Relaxed surfaces of Lu7Pd2Te2 (Imm2)

Miller indices refer to the conventional cell with roughly a = 3.9 Å, b = 15.2 Å, c = 9.4 Å. A slab's termination, or an adsorbate's site, needn't be the most stable one. Unless it was free, the lattice is the bulk crystal's, which may come from another functional.

A (121) slab (28 Lu, 8 Pd and 8 Te atoms), relaxed in r2SCAN with the first 16 atoms held:
44
Lattice="9.1632 0 0 -4.0647 9.3914 0 0 0 28.0726" pbc="T T F"
Lu 5.488 2.367 11.69
Lu 9.157 0.01 12.184
Lu 2.119 2.917 12.212
Lu 4.018 5.902 12.249
Te -0.882 2.949 12.953
Lu 0.444 5.759 13.242
Te -2.401 6.865 13.295
Lu 3.352 0.039 13.639
Pd 2.445 7.591 13.951
Pd 4.147 2.752 14.122
Lu 6.644 0.909 14.602
Lu 6.312 4.333 14.94
Lu 0.818 1.976 15.435
Lu 2.944 4.883 15.462
Lu 4.842 7.869 15.499
Te -0.057 4.915 16.204
Pd -1.413 8.18 7.891
Lu 0.924 6.584 8.218
Lu 4.63 0.543 8.513
Lu 1.371 0.993 9.123
Lu 4.327 7.485 9.165
Lu 3.068 3.905 9.279
Te 7.508 1.062 9.482
Te 5.898 4.869 9.747
Lu -0.372 3.857 10.068
Lu -1.542 7.439 10.454
Pd 1.534 5.731 10.691
Pd 3.401 0.724 10.949
Lu 1.824 8.401 11.358
Lu 1.224 7.681 16.533
Te -1.579 8.831 16.657
Lu 4.106 2.049 16.959
Pd 3.29 9.389 17.218
Pd 5.01 4.803 17.389
Lu 7.386 2.745 17.559
Lu -1.912 6.246 18.312
Lu 1.513 3.906 18.617
Lu 3.74 6.856 18.608
Lu 0.495 0.58 18.766
Lu 6.061 0.426 19.604
Te 0.849 6.813 19.649
Lu 5.312 3.715 19.875
Te 3.092 1.698 20.095
Pd 7.884 2.498 20.099

A (141) slab (28 Lu, 8 Pd and 8 Te atoms), relaxed in r2SCAN with the first 20 atoms held:
44
Lattice="10.2332 0 0 2.1627 10.465 0 0 0 24.7503" pbc="T T F"
Pd 2.761 8.018 10.277
Lu 3.647 5.361 10.399
Lu 5.124 0.004 10.517
Lu 10.561 9.361 10.523
Pd 7.878 7.728 10.551
Lu 10.052 5.861 10.654
Te 5.7 3.053 10.85
Lu 1.296 0.23 11.031
Te 1.502 3.312 11.124
Lu 5.444 7.9 11.906
Lu 7.268 4.94 12.844
Pd 9.355 0.025 12.889
Lu 2.17 7.832 13.012
Lu 6.921 1.368 13.136
Lu 3.647 2.475 13.129
Pd 6.401 10.2 13.163
Lu 8.575 8.333 13.266
Te 4.223 5.525 13.462
Lu 10.052 2.702 13.643
Te 10.258 5.784 13.737
Pd 4.125 5.451 7.836
Lu 5.049 2.905 7.94
Lu 10.15 0.056 7.96
Te 7.151 0.626 8.01
Lu 1.724 6.953 7.952
Lu 8.76 8.039 7.984
Pd 9.538 5.3 8.104
Te 2.947 0.722 8.162
Lu 1.429 3.492 8.157
Lu 4.999 8.156 8.618
Lu 6.901 5.465 9.265
Lu 8.764 2.45 10.149
Lu 3.873 10.372 14.513
Lu 5.844 7.324 15.267
Pd 8.059 2.379 15.583
Lu 10.792 10.052 15.563
Lu 5.027 0.37 15.704
Pd 2.743 2.285 15.653
Lu 5.556 3.656 15.667
Lu 2.146 4.96 15.748
Lu 8.589 5.117 16.099
Te 2.855 7.951 16.213
Te 8.453 8.196 16.61
Lu 10.546 2.249 16.907

A (010) slab (28 Lu, 8 Pd and 8 Te atoms), relaxed in r2SCAN:
44
Lattice="3.8877 0 0 0 18.932 0 0 0 30.4433" pbc="T T F"
Te 1.944 1.863 7.598
Te 0 7.141 7.559
Lu 1.944 4.827 8.078
Lu 1.944 18.445 9.42
Lu 1.944 8.626 9.465
Lu 0 2.578 9.904
Lu 0 11.882 10.056
Lu 0 15.472 10.293
Lu 0 5.97 10.526
Pd 1.944 13.669 11.217
Pd 1.944 4.163 11.332
Pd 0 18.14 11.358
Pd 0 8.738 11.561
Lu 1.944 1.034 12.419
Lu 1.944 10.544 12.427
Lu 1.944 16.627 12.972
Lu 1.944 7.227 13.078
Lu 0 13.373 13.187
Lu 0 3.832 13.288
Te 1.944 2.384 15.222
Te 0 6.202 15.222
Lu 0 9.458 15.222
Te 1.944 11.959 15.222
Te 0 15.686 15.222
Lu 0 18.866 15.222
Lu 0 3.832 17.155
Lu 0 13.373 17.256
Lu 1.944 7.227 17.365
Lu 1.944 16.627 17.472
Lu 1.944 1.034 18.025
Lu 1.944 10.544 18.016
Pd 0 8.738 18.882
Pd 1.944 4.163 19.112
Pd 0 18.14 19.086
Pd 1.944 13.669 19.226
Lu 0 5.97 19.917
Lu 0 15.472 20.15
Lu 0 11.882 20.387
Lu 0 2.578 20.539
Lu 1.944 8.626 20.978
Lu 1.944 18.445 21.023
Lu 1.944 4.827 22.366
Te 1.944 1.863 22.846
Te 0 7.141 22.884

A (112) slab (28 Lu, 8 Pd and 8 Te atoms), relaxed in r2SCAN with the first 19 atoms held:
44
Lattice="9.1632 0 0 2.6244 10.3588 0 0 0 26.3007" pbc="T T F"
Lu 5.977 9.007 10.983
Pd 3.322 1.506 11.214
Te 7.456 2.672 11.422
Lu 9.157 0.007 11.501
Lu 7.958 5.745 11.626
Lu 1.294 3.359 11.703
Lu 2.368 6.729 11.826
Lu 4.663 3.665 12.396
Pd 9.134 8.093 12.61
Lu 5.82 0.432 12.786
Te 4.288 8.466 13.514
Lu 2.528 1.045 13.93
Pd 2.497 3.903 14.161
Lu 8.332 2.405 14.449
Te 6.632 5.069 14.369
Lu 9.633 5.757 14.65
Lu 7.133 8.143 14.573
Lu 10.707 9.126 14.774
Lu 3.838 6.063 15.343
Te 5.862 3.74 7.468
Te 8.291 0.284 8.311
Lu 6.998 6.484 8.314
Pd 6.573 9.273 8.476
Lu 8.709 3.449 8.74
Lu 3.463 8.101 8.846
Lu 2.04 1.014 8.886
Lu 3.097 4.351 9.006
Lu 5.47 1.33 9.366
Pd 9.819 5.796 9.558
Lu 9.253 8.527 9.873
Te 5.09 6.051 10.602
Pd 5.637 0.112 15.543
Lu 4.929 2.85 15.753
Te 0.979 0.444 16.603
Lu 1.619 3.38 16.726
Lu 7.416 4.599 17.245
Pd 1.783 6.163 17.197
Lu 8.901 8.017 17.387
Lu 3.841 0.26 17.593
Lu 7.328 0.969 17.585
Te 5.92 7.425 17.777
Lu 2.934 8.357 18.189
Pd 5.336 2.634 18.362
Lu 4.033 5 18.478

A (132) slab (28 Lu, 8 Pd and 8 Te atoms), relaxed in r2SCAN with the first 22 atoms held:
44
Lattice="9.1632 0 0 -3.2399 11.8137 0 0 0 24.5526" pbc="T T F"
Lu 4.018 5.691 10.204
Pd 3.322 0.393 10.288
Lu 5.488 2.138 10.64
Lu -0.712 9.466 10.57
Te 6.762 6.905 10.945
Lu 2.119 2.81 10.99
Lu 0.444 5.827 11.198
Lu 2.58 10.567 11.257
Pd 2.445 7.783 11.376
Te 8.281 3.046 11.695
Lu 9.157 0.008 11.764
Lu 4.842 8.476 12.788
Pd 4.147 3.177 12.872
Lu 3.352 0.437 13.155
Lu 6.312 4.923 13.224
Te -1.577 9.69 13.529
Lu 2.944 5.595 13.575
Lu 6.644 1.539 13.841
Lu 1.269 8.612 13.783
Pd 3.27 10.568 13.961
Lu 0.818 2.793 14.348
Te -0.057 5.83 14.279
Lu 3.058 3.103 7.916
Pd -0.652 9.333 7.942
Te 5.922 4.099 8.073
Lu 1.386 11.271 8.095
Lu -1.283 6.569 8.169
Lu 1.336 0.126 8.471
Lu -0.394 3.136 8.672
Lu 1.811 7.912 8.673
Pd 1.347 5.171 8.766
Te 7.492 0.275 8.891
Lu 5.171 9.148 9.386
Lu 5.616 11.287 15.375
Pd 5.063 5.885 15.551
Lu 4.241 3.104 15.658
Lu -1.984 7.699 15.839
Lu 3.772 8.291 15.952
Lu 1.828 11.323 16.228
Te 2.329 0.814 16.275
Pd 6.896 1.519 16.424
Lu 7.394 4.238 16.376
Lu 1.766 5.591 16.621
Te 0.859 8.509 17.091

A (150) slab (70 Lu, 20 Pd and 20 Te atoms), relaxed in r2SCAN:
110
Lattice="9.466 0 0 0 24.6778 0 0 0 27.2155" pbc="T T F"
Te 2.946 24.483 7.368
Lu 0.005 24.475 8.109
Pd 0.806 19.371 8.191
Pd 5.501 7.136 8.311
Lu 2.313 21.786 8.44
Lu 6.991 9.546 8.536
Lu 8.084 21.205 8.45
Te 7.044 1.67 8.556
Lu 3.384 9.032 8.618
Lu 5.584 4.425 8.669
Te 2.232 13.947 8.678
Lu 0.771 16.669 8.664
Lu 3.618 18.759 8.982
Lu 8.37 6.53 9.075
Lu 5.445 23.564 9.077
Lu 0.581 11.262 9.268
Pd 5.518 20.69 9.497
Pd 0.845 8.412 9.559
Lu 6.943 18.184 9.635
Lu 2.293 5.959 9.72
Te 7.748 15.165 9.664
Te 3.151 3.015 9.817
Lu 9.456 3.065 10.197
Lu 4.651 15.486 10.173
Pd 0.286 22.466 10.28
Lu 2.206 0.111 10.544
Pd 5.084 10.046 10.52
Lu 6.942 12.331 10.687
Lu 0.778 19.709 10.796
Lu 5.56 7.365 10.917
Lu 3.415 12.212 10.971
Lu 8.242 24.671 11.109
Te 2.212 16.966 11.249
Te 7.001 4.645 11.285
Lu 3.731 21.688 11.412
Lu 5.545 1.93 11.493
Lu 8.417 9.374 11.455
Lu 0.723 14.238 11.555
Lu 7.029 21.341 11.773
Lu 2.299 8.998 11.886
Pd 5.496 23.823 11.875
Pd 0.813 11.459 11.984
Lu 4.756 18.42 12.379
Te 7.974 18.392 12.42
Lu 0.04 6.109 12.453
Te 3.271 6.101 12.556
Pd 5.25 13.167 12.822
Lu 6.945 15.49 12.841
Pd 0.676 0.852 12.929
Lu 2.232 3.237 12.893
Lu 0.848 22.733 13.1
Lu 5.551 10.399 13.215
Lu 8.325 2.903 13.488
Lu 3.564 15.263 13.469
Te 2.262 19.995 13.552
Lu 3.592 0.07 13.727
Te 6.995 7.655 13.663
Lu 8.297 12.387 13.747
Lu 0.818 17.251 14
Lu 5.581 4.918 14.116
Pd 5.409 2.12 14.287
Lu 6.965 24.413 14.322
Lu 2.212 12.16 14.375
Pd 0.517 14.483 14.393
Te 8.004 21.55 14.66
Lu 0.023 9.23 14.837
Te 3.241 9.258 14.795
Lu 4.773 21.542 14.762
Pd 5.546 16.192 15.232
Pd 0.763 3.828 15.341
Lu 7.032 18.653 15.33
Lu 2.296 6.31 15.442
Lu 0.812 1.043 15.723
Lu 5.456 13.412 15.661
Lu 8.464 5.962 15.804
Lu 3.684 18.276 15.76
Te 2.268 23.006 15.93
Te 6.945 10.684 15.967
Lu 3.509 2.98 16.106
Lu 8.148 15.439 16.244
Lu 0.827 20.286 16.298
Lu 5.511 7.941 16.419
Lu 2.209 15.319 16.528
Lu 6.939 2.862 16.672
Pd 0.351 17.604 16.695
Pd 5.019 5.185 16.936
Lu 9.384 12.164 17.042
Lu 4.723 24.585 17.019
Te 7.884 24.635 17.398
Lu 7.026 21.692 17.496
Lu 2.21 9.466 17.581
Te 3.015 12.486 17.552
Pd 0.785 6.96 17.719
Pd 5.578 19.239 17.657
Lu 5.314 16.388 17.947
Lu 0.712 4.086 18.139
Lu 3.637 21.121 18.14
Lu 8.351 8.891 18.234
Te 6.965 13.704 18.538
Lu 0.851 23.226 18.546
Lu 5.504 10.981 18.552
Lu 8.117 18.619 18.597
Te 2.311 1.302 18.66
Lu 2.258 18.105 18.68
Lu 7.046 5.864 18.776
Lu 3.351 6.445 18.765
Pd 0.768 20.514 18.905
Pd 5.539 8.279 19.024
Lu 4.738 3.176 19.107
Te 7.679 3.167 19.847

A (100) slab (42 Lu, 12 Pd and 12 Te atoms), relaxed in r2SCAN:
66
Lattice="9.466 0 0 0 15.2033 0 0 0 24.9592" pbc="T T F"
Te 3.162 0 7.391
Te 2.326 7.602 7.5
Lu 3.25 4.705 7.636
Lu 3.25 10.498 7.636
Lu 5.515 1.901 7.759
Lu 7.282 4.836 7.778
Lu 7.282 10.367 7.778
Lu 5.515 13.302 7.759
Lu 0.116 0 7.909
Pd 0.58 3.457 7.855
Pd 0.58 11.746 7.855
Te 7.785 7.602 9.014
Pd 5.171 3.991 9.412
Pd 5.171 11.212 9.412
Te 6.98 0 9.577
Lu 2.263 2.091 9.633
Lu 0.726 5.587 9.585
Lu 4.622 7.602 9.594
Lu 0.726 9.616 9.585
Lu 2.263 13.112 9.633
Lu 8.389 2.723 9.86
Lu 8.389 12.48 9.86
Lu 6.927 5.423 11.272
Lu 6.927 9.78 11.272
Lu 5.543 1.996 11.477
Lu 3.539 4.811 11.515
Te 2.16 7.602 11.49
Lu 3.539 10.393 11.515
Lu 5.543 13.207 11.477
Lu 0.036 0 11.602
Pd 0.838 3.568 11.616
Pd 0.838 11.635 11.616
Te 3.243 0 11.728
Te 7.976 7.602 13.231
Pd 5.571 4.034 13.343
Pd 5.571 11.17 13.343
Lu 8.272 2.791 13.444
Lu 4.769 7.602 13.357
Lu 8.272 12.412 13.444
Te 6.893 0 13.469
Lu 0.81 5.605 13.482
Lu 0.81 9.598 13.482
Lu 2.194 2.178 13.688
Lu 2.194 13.025 13.688
Lu 3.656 4.878 15.1
Lu 3.656 10.325 15.1
Lu 6.996 5.51 15.326
Lu 6.996 9.693 15.326
Lu 9.355 0 15.366
Lu 5.459 2.015 15.374
Te 2.248 7.602 15.382
Lu 5.459 13.189 15.374
Pd 0.438 3.61 15.547
Pd 0.438 11.593 15.547
Te 3.052 0 15.946
Pd 5.313 4.145 17.105
Lu 4.849 7.602 17.05
Pd 5.313 11.058 17.105
Lu 2.549 2.765 17.181
Lu 0.782 5.7 17.201
Lu 0.782 9.503 17.201
Lu 2.549 12.438 17.181
Lu 7.983 2.897 17.323
Lu 7.983 12.307 17.323
Te 7.059 0 17.459
Te 7.895 7.602 17.568

A (150) slab (35 Lu, 10 Pd and 10 Te atoms), relaxed in r2SCAN with the first 19 atoms held:
55
Lattice="9.466 0 0 -4.733 12.3389 0 0 0 26.7738" pbc="T T F"
Lu -1.186 9.378 11.406
Lu 5.54 1.839 11.579
Lu 2.199 8.996 11.895
Pd 0.647 11.406 11.968
Lu -0.012 6.125 12.41
Te 3.22 6.125 12.41
Pd 0.647 0.844 12.852
Lu 2.199 3.254 12.926
Lu -3.926 10.41 13.241
Lu 8.28 2.871 13.414
Te -2.506 7.656 13.608
Lu 3.547 0.101 13.801
Lu 5.54 4.901 13.975
Lu 2.199 12.058 14.29
Pd 5.38 2.129 14.364
Lu -0.012 9.187 14.805
Te 3.22 9.187 14.805
Pd 0.647 3.906 15.247
Lu 2.199 6.316 15.321
Te -1.832 12.152 7.347
Lu 4.702 12.173 8.081
Pd 5.443 7.051 8.236
Lu -2.492 9.456 8.399
Te 6.98 1.635 8.557
Lu 3.313 8.992 8.588
Lu 5.501 4.355 8.656
Lu -1.15 6.447 9.011
Lu 0.617 11.235 9.117
Lu 2.203 5.913 9.627
Pd 0.729 8.373 9.581
Te 3.128 2.973 9.874
Lu -0.037 2.998 10.182
Pd 5.103 10.103 10.394
Lu 2.166 0.097 10.539
Lu 5.501 7.354 10.837
Lu 3.463 12.222 11.066
Te 6.967 4.609 11.228
Lu 0.723 1.085 15.679
Lu -1.115 5.978 15.823
Te -2.531 10.676 15.97
Lu 3.418 3.079 16.205
Lu 5.518 7.935 16.357
Lu 6.959 2.957 16.545
Pd 5.073 5.232 16.686
Lu -0.074 12.125 17.048
Te 7.755 0.086 17.525
Lu 2.234 9.377 17.618
Pd 0.807 6.903 17.701
Lu 0.559 4.055 17.968
Lu -1.157 8.785 18.185
Te 2.217 1.361 18.518
Lu 3.354 6.258 18.587
Lu -3.936 10.938 18.576
Lu 6.921 5.768 18.717
Pd 5.394 8.215 18.951

A (110) slab (21 Lu, 6 Pd and 6 Te atoms), relaxed in r2SCAN with the first 13 atoms held:
33
Lattice="9.1632 0 0 -4.2739 8.1055 0 0 0 26.0007" pbc="T T F"
Te 3.183 6.208 10.848
Lu 2.528 1.043 11.386
Lu -2.98 5.94 11.54
Pd 5.685 2.854 11.839
Lu 0.389 6.235 12.239
Lu 8.332 0.487 12.731
Te 0.839 3.255 12.731
Lu 3.684 4.247 13.223
Pd -1.777 7.355 13.623
Lu 4.995 1.13 13.922
Lu -1.906 3.717 14.075
Te 2.358 6.706 14.614
Lu 1.703 1.541 15.153
Lu 3.687 0.645 7.931
Lu -2.313 5.303 7.929
Pd 6.364 2.346 8.262
Lu 1.298 5.804 8.501
Te 1.541 2.707 8.602
Lu 9.05 0.001 9.041
Lu 4.396 3.67 9.55
Pd -0.927 6.733 9.772
Lu 5.829 0.643 10.32
Lu -1.076 3.2 10.301
Lu 5.367 6.419 15.083
Pd 4.765 3.265 15.755
Lu -0.444 6.652 15.996
Lu 7.577 0.903 16.431
Te 0.005 3.609 16.858
Lu 2.847 4.914 17.007
Pd -2.65 7.706 17.166
Lu 6.346 4.615 17.532
Lu 4.034 1.433 17.632
Te 1.608 7.336 18.406
